Relaxed structures from a DFT study of a vacancy of O at the 180° domain wall on (010) in polar orthorhombic (Pca21) Hf0.5Zr0.5O2

They can include metastable forms and reference structures, such as a clean host or a free molecule. Learned potentials proposed many of the starting structures, and made any amorphous part.

The defect with the wall at one place (Hf36O143Zr36), relaxed in r2SCAN+rVV10:
215
Lattice="5.0325 5.3034 0 -5.0325 5.3034 0 -0.0003 -0.0012 45.9899" pbc="T T T"
O -1.283 4.171 0.042
O 3.749 4.171 0.042
O -3.826 6.362 0.027
O 1.206 6.362 0.028
Hf 0.008 2.586 1.225
Hf 0.008 7.889 1.225
Zr -2.454 5.414 1.261
Zr 2.579 5.414 1.262
O -0.792 0.837 2.32
O 1.721 1.991 2.272
O -0.792 6.14 2.32
O 1.721 7.294 2.273
O -0.85 3.516 2.828
O -0.85 8.82 2.827
O -3.37 4.605 2.878
O 1.663 4.605 2.878
Zr -2.555 2.835 3.924
Zr 2.477 2.835 3.923
Hf -0.042 5.198 3.946
Hf -0.042 10.501 3.946
O -1.276 1.504 4.969
O -3.806 6.534 4.966
O 1.226 6.534 4.967
O -1.276 6.808 4.969
O 1.223 3.888 5.299
O -1.277 4.147 5.3
O 3.755 4.147 5.3
O 1.223 9.192 5.299
Hf -0.026 2.533 6.328
Zr -2.541 5.501 6.335
Zr 2.491 5.501 6.335
Hf -0.026 7.836 6.328
O 1.767 2.004 7.329
O 1.767 7.308 7.329
O -0.739 6.08 7.356
O 4.294 6.08 7.356
O -0.745 3.431 8.013
O -3.271 4.654 8.04
O 1.761 4.654 8.04
O -0.745 8.734 8.013
Zr -2.55 2.853 9.036
Zr 2.482 2.853 9.036
Hf -0.036 5.179 9.043
Hf -0.036 10.482 9.043
O -1.283 1.479 10.05
O -3.813 6.555 10.049
O 1.219 6.555 10.049
O -1.283 6.782 10.05
O 1.219 3.904 10.414
O -1.282 4.13 10.413
O 3.751 4.13 10.413
O 1.219 9.207 10.414
Hf -0.034 2.525 11.418
Zr -2.549 5.505 11.425
Zr 2.483 5.505 11.425
Hf -0.034 7.828 11.418
O 1.769 2.005 12.417
O -0.736 6.076 12.443
O 4.297 6.075 12.443
O 1.77 7.309 12.416
O -0.735 3.423 13.111
O -3.262 4.658 13.14
O 1.771 4.658 13.14
O -0.735 8.726 13.112
Zr -2.549 2.853 14.128
Zr 2.484 2.852 14.129
Hf -0.034 5.176 14.135
Hf -0.034 10.479 14.135
O -1.283 1.478 15.142
O -3.813 6.551 15.146
O 1.218 6.553 15.143
O -1.284 6.782 15.144
O 1.22 3.898 15.506
O -1.283 4.131 15.501
O 3.751 4.131 15.504
O 1.22 9.203 15.508
Hf -0.038 2.524 16.509
Zr -2.551 5.498 16.521
Zr 2.481 5.501 16.519
Hf -0.036 7.829 16.512
O 1.744 1.988 17.534
O -0.754 6.085 17.543
O 4.28 6.082 17.546
O 1.752 7.298 17.523
O -0.75 3.431 18.183
O 1.767 4.645 18.219
O -3.27 4.657 18.233
O -0.744 8.733 18.196
Zr -2.534 2.841 19.223
Zr 2.5 2.839 19.22
Hf -0.024 5.175 19.216
Hf -0.025 10.488 19.226
O -1.273 1.5 20.26
O -3.822 6.516 20.321
O 1.222 6.515 20.274
O -1.27 6.791 20.257
O 1.228 3.849 20.567
O -1.27 4.169 20.566
O 3.756 4.162 20.576
O 1.217 9.147 20.585
Hf -0.026 2.536 21.634
Zr -2.563 5.461 21.635
Zr 2.469 5.469 21.622
Hf -0.069 7.848 21.611
O 4.133 6.195 22.741
O 1.574 7.19 22.731
O -0.997 6.238 22.828
O -0.858 3.508 23.198
O 1.642 4.537 23.201
O -0.853 8.813 23.207
O -3.367 4.645 23.256
Zr -2.458 7.992 24.247
Zr -2.468 2.737 24.295
Hf 0.011 5.228 24.316
Hf 0.004 10.562 24.317
O -1.281 1.526 25.511
O 1.224 3.686 25.498
O 1.211 9.007 25.517
O -1.282 4.228 25.554
O 3.747 4.236 25.563
O -3.818 6.415 25.567
O 1.213 6.403 25.555
O -1.29 6.818 25.55
Hf -0.079 2.712 26.761
Zr -2.645 5.18 26.799
Zr 2.381 5.17 26.79
Hf -0.1 8.024 26.766
O -1.798 3.31 27.805
O 0.705 4.462 27.842
O -1.802 8.617 27.82
O 0.714 9.77 27.853
O 0.771 1.782 28.363
O -1.748 5.993 28.423
O 3.287 5.996 28.409
O 0.765 7.086 28.361
Hf -0.041 0.098 29.48
Hf -0.038 5.4 29.479
Zr -2.557 7.76 29.466
Zr 2.473 7.763 29.454
O 1.194 3.791 30.501
O -1.307 4.064 30.5
O 3.726 4.065 30.504
O 1.194 9.093 30.503
O -1.305 1.407 30.831
O 1.196 6.45 30.833
O -3.837 6.45 30.836
O -1.303 6.707 30.838
Hf -0.056 2.761 31.863
Zr -2.572 5.095 31.869
Zr 2.459 5.097 31.87
Hf -0.053 8.065 31.864
O -1.849 3.289 32.864
O 0.657 4.515 32.89
O -1.848 8.593 32.865
O 0.659 9.818 32.892
O 0.662 1.861 33.547
O 0.664 7.164 33.547
O -1.844 5.941 33.575
O 3.19 5.942 33.574
Hf -0.048 0.112 34.578
Hf -0.048 5.416 34.577
Zr -2.566 7.743 34.57
Zr 2.467 7.743 34.571
O 1.199 3.81 35.586
O -1.302 4.041 35.586
O 3.731 4.041 35.586
O 1.199 9.114 35.587
O -1.303 1.389 35.947
O -3.834 6.462 35.947
O 1.199 6.462 35.946
O -1.303 6.693 35.947
Hf -0.048 2.763 36.954
Zr -2.566 5.091 36.961
Zr 2.467 5.09 36.961
Hf -0.048 8.066 36.954
O -1.843 3.289 37.959
O 0.663 4.511 37.986
O -1.844 8.593 37.959
O 0.663 9.814 37.986
O 0.656 1.861 38.642
O 0.656 7.165 38.642
O -1.85 5.939 38.669
O 3.183 5.939 38.668
Hf -0.057 0.106 39.668
Hf -0.057 5.409 39.668
Zr -2.575 7.745 39.661
Zr 2.457 7.745 39.661
O 1.194 3.794 40.699
O -1.306 4.055 40.7
O 3.726 4.055 40.7
O 1.194 9.097 40.699
O -1.311 1.41 41.031
O -3.841 6.437 41.029
O 1.191 6.437 41.029
O -1.311 6.713 41.032
Hf -0.041 2.744 42.051
Zr -2.561 5.108 42.074
Zr 2.472 5.108 42.073
Hf -0.041 8.047 42.051
O -1.743 3.339 43.122
O -1.743 8.643 43.123
O 0.77 4.424 43.173
O 0.77 9.727 43.173
O 0.71 1.801 43.678
O -1.803 5.952 43.725
O 3.229 5.953 43.725
O 0.709 7.104 43.678
Zr 2.37 2.528 44.735
Zr 2.37 7.832 44.735
Hf -0.091 5.356 44.771
Hf 4.941 5.356 44.771
O -1.292 1.58 45.971
O 1.202 3.771 45.957
O -1.291 6.883 45.971
O 1.202 9.074 45.958

The defect with the wall at one place (Hf36O143Zr36), relaxed in r2SCAN+rVV10:
215
Lattice="5.0325 5.3034 0 -5.0325 5.3034 0 -0.0003 -0.0012 45.9899" pbc="T T T"
O -1.286 4.171 0.043
O 3.746 4.171 0.043
O -3.828 6.361 0.028
O 1.205 6.362 0.029
Hf 0.005 2.586 1.227
Hf 0.005 7.89 1.227
Zr -2.456 5.415 1.263
Zr 2.577 5.415 1.264
O -0.795 0.838 2.321
O 1.719 1.992 2.272
O -0.795 6.142 2.321
O 1.718 7.295 2.273
O -0.854 3.518 2.828
O -0.854 8.822 2.828
O -3.375 4.606 2.878
O 1.658 4.606 2.878
Zr -2.559 2.837 3.925
Zr 2.473 2.837 3.925
Hf -0.046 5.2 3.948
Hf -0.046 10.503 3.948
O -1.279 1.507 4.969
O -3.809 6.536 4.967
O 1.223 6.536 4.967
O -1.279 6.811 4.97
O 1.219 3.89 5.299
O -1.282 4.15 5.301
O 3.751 4.15 5.301
O 1.218 9.194 5.299
Hf -0.031 2.536 6.33
Zr -2.545 5.504 6.336
Zr 2.488 5.504 6.336
Hf -0.031 7.839 6.33
O 1.763 2.008 7.329
O 1.763 7.311 7.329
O -0.743 6.084 7.356
O 4.29 6.084 7.356
O -0.75 3.434 8.014
O -3.276 4.658 8.041
O 1.756 4.658 8.041
O -0.75 8.738 8.014
Zr -2.556 2.857 9.037
Zr 2.476 2.857 9.037
Hf -0.041 5.183 9.044
Hf -0.041 10.486 9.044
O -1.288 1.483 10.05
O -3.819 6.56 10.049
O 1.213 6.56 10.049
O -1.288 6.786 10.05
O 1.213 3.909 10.414
O -1.289 4.134 10.413
O 3.744 4.134 10.414
O 1.213 9.213 10.414
Hf -0.04 2.529 11.419
Zr -2.555 5.51 11.426
Zr 2.477 5.51 11.426
Hf -0.04 7.833 11.419
O 1.765 2.012 12.415
O -0.74 6.079 12.442
O 4.293 6.079 12.441
O 1.766 7.316 12.414
O -0.741 3.427 13.113
O -3.268 4.664 13.141
O 1.765 4.664 13.141
O -0.741 8.731 13.114
Zr -2.558 2.859 14.13
Zr 2.475 2.859 14.13
Hf -0.043 5.181 14.136
Hf -0.042 10.484 14.136
O -1.291 1.48 15.138
O -3.82 6.562 15.143
O 1.211 6.562 15.138
O -1.292 6.784 15.138
O 1.211 3.909 15.509
O -1.292 4.132 15.504
O 3.741 4.132 15.506
O 1.211 9.214 15.51
Hf -0.044 2.526 16.51
Zr -2.558 5.508 16.518
Zr 2.475 5.51 16.517
Hf -0.044 7.832 16.509
O 1.755 2.005 17.524
O -0.74 6.076 17.523
O 4.292 6.074 17.53
O 1.761 7.315 17.505
O -0.75 3.426 18.196
O -3.267 4.671 18.24
O 1.765 4.66 18.231
O -0.743 8.731 18.205
Zr -2.565 2.855 19.223
Zr 2.478 2.858 19.229
Hf -0.046 5.173 19.216
Hf -0.041 10.484 19.23
O -1.298 1.471 20.216
O 1.203 6.553 20.233
O -1.291 6.767 20.209
O -3.833 6.559 20.293
O 1.21 3.901 20.595
O -1.287 4.127 20.585
O 3.74 4.133 20.59
O 1.201 9.197 20.596
Hf -0.051 2.523 21.597
Zr -2.554 5.495 21.608
Zr 2.464 5.504 21.593
Hf -0.072 7.825 21.597
O -0.768 6.08 22.641
O 4.275 6.086 22.615
O 1.738 7.292 22.614
O -0.74 3.419 23.29
O 1.749 4.602 23.283
O -3.262 4.679 23.311
O -0.746 8.732 23.288
Zr -2.541 2.843 24.304
Zr 2.489 2.828 24.294
Hf -0.02 5.176 24.311
Hf -0.018 10.506 24.294
O -1.269 1.505 25.336
O -3.793 6.549 25.321
O 1.234 6.528 25.334
O -1.268 6.8 25.343
O 1.239 3.872 25.665
O -1.266 4.16 25.672
O 3.768 4.17 25.663
O 1.234 9.185 25.667
Hf -0.036 2.551 26.691
Zr -2.548 5.489 26.714
Zr 2.489 5.48 26.712
Hf -0.036 7.854 26.688
O 1.664 1.948 27.758
O -0.849 6.172 27.814
O 4.188 6.172 27.81
O 1.666 7.256 27.757
O -0.789 3.49 28.316
O -0.791 8.795 28.311
O -3.308 4.641 28.362
O 1.723 4.639 28.361
Zr -2.45 2.76 29.372
Zr 2.583 2.759 29.373
Hf 0.012 5.236 29.41
Hf 0.012 10.54 29.409
O -1.28 1.517 30.593
O 1.211 3.707 30.608
O -1.28 6.821 30.594
O 1.211 9.011 30.607
O -1.286 4.23 30.655
O 3.746 4.229 30.654
O -3.826 6.42 30.668
O 1.206 6.42 30.669
Hf -0.087 2.701 31.853
Zr -2.658 5.177 31.89
Zr 2.374 5.176 31.889
Hf -0.087 8.005 31.853
O -1.799 3.298 32.901
O 0.715 4.448 32.949
O -1.798 8.601 32.901
O 0.715 9.752 32.948
O 0.773 1.768 33.452
O -1.74 5.987 33.502
O 3.293 5.987 33.502
O 0.773 7.072 33.452
Hf -0.04 0.087 34.574
Hf -0.04 5.39 34.573
Zr -2.559 7.756 34.55
Zr 2.473 7.756 34.55
O 1.193 3.778 35.599
O -1.309 4.058 35.596
O 3.723 4.059 35.596
O 1.193 9.082 35.598
O -1.306 1.401 35.924
O -3.838 6.438 35.925
O 1.195 6.438 35.925
O -1.306 6.704 35.924
Hf -0.055 2.75 36.957
Zr -2.573 5.09 36.964
Zr 2.459 5.09 36.964
Hf -0.055 8.053 36.957
O -1.838 3.288 37.966
O 0.668 4.5 37.993
O -1.838 8.592 37.966
O 0.669 9.803 37.992
O 0.668 1.848 38.633
O 0.668 7.151 38.633
O -1.838 5.94 38.66
O 3.194 5.94 38.66
Hf -0.056 0.098 39.669
Hf -0.056 5.402 39.669
Zr -2.575 7.742 39.662
Zr 2.458 7.742 39.662
O 1.193 3.787 40.701
O -1.307 4.053 40.702
O 3.725 4.053 40.702
O 1.193 9.09 40.7
O -1.311 1.407 41.03
O -3.842 6.431 41.027
O 1.191 6.431 41.027
O -1.311 6.71 41.03
Hf -0.043 2.739 42.053
Zr -2.562 5.104 42.076
Zr 2.47 5.105 42.076
Hf -0.043 8.043 42.052
O -1.744 3.336 43.123
O -1.743 8.64 43.124
O 0.769 4.42 43.174
O 0.769 9.723 43.174
O 0.71 1.796 43.677
O -1.803 5.95 43.725
O 3.229 5.95 43.725
O 0.71 7.1 43.677
Zr 2.368 2.527 44.736
Zr 2.368 7.83 44.736
Hf -0.092 5.353 44.773
Hf 4.94 5.354 44.773
O -1.292 1.579 45.971
O 1.198 3.77 45.956
O -1.292 6.883 45.971
O 1.199 9.073 45.957
